Relaxed structures from a DFT study of these cases:
- solid Al(PMe3)Cl3; molecular crystal, 2 formula units per primitive cell
- gaseous Al(PMe3)Cl3; 2 formula units per primitive cell

They can include metastable forms, forms that only their symmetry keeps from distorting, and reference structures, such as a clean host or a free molecule. Many lattices were held, and may come from another functional.

The crystal (AlC3PH9Cl3), relaxed in rev-vdW-DF2 with the lattice free:
{"group": "P2_1/m", "cell": {"a": 6.388, "b": 10.197, "c": 7.626, "beta": 113.34}, "sites": [["Al", "2e", 0.0903, 0.75, 0.5777], ["C", "2e", 0.2253, 0.25, 0.9222], ["C", "4f", 0.2061, 0.6077, 0.2065], ["Cl", "2e", 0.2477, 0.25, 0.4257], ["Cl", "4f", 0.2741, 0.5765, 0.7141], ["H", "2e", 0.2264, 0.25, 0.067], ["H", "4f", 0.1245, 0.5177, 0.2279], ["H", "4f", 0.1961, 0.6117, 0.0589], ["H", "4f", 0.3144, 0.1621, 0.904], ["H", "4f", 0.3861, 0.6068, 0.3068], ["P", "2e", 0.0662, 0.75, 0.2547]]}

A free molecule (1 Al, 3 C, 3 Cl, 9 H and 1 P atoms), relaxed in rev-vdW-DF2:
17
pbc="F F F"
H 1.093 -2.063 -0.66
H 2.247 -0.707 -0.582
H 1.179 -0.887 -2.017
H -0.493 2.367 -0.206
H 1.259 2.052 -0.299
H 0.226 1.776 -1.743
H -1.614 -0.386 -1.869
H -2.4 0.126 -0.335
H -1.802 -1.544 -0.507
Cl 2.064 0.456 2.761
Cl -1.484 1.092 2.949
Cl -0.273 -2.291 2.602
C 1.247 -1.007 -0.925
C 0.273 1.713 -0.646
C -1.606 -0.496 -0.774
Al 0.086 -0.208 2.325
P -0.003 0.007 -0.075
